Relaxed structures from a DFT study of the gas-phase insertion SiHCl3 + SiF2 → SiHF2SiCl3

They can include metastable forms and fragments. Learned potentials proposed many of the starting structures.

A free molecule (3 Cl, 2 F, 1 H and 2 Si atoms, singlet), relaxed in ωB97X-D3(BJ):
8
pbc="F F F"
F 1.96 -0.578 1.014
Si 0.724 -0.975 0.091
H 0.086 -2.185 0.646
F 1.28 -1.31 -1.363
Si -0.688 0.863 -0.068
Cl -2.258 0.396 -1.272
Cl -1.394 1.319 1.783
Cl 0.29 2.469 -0.829
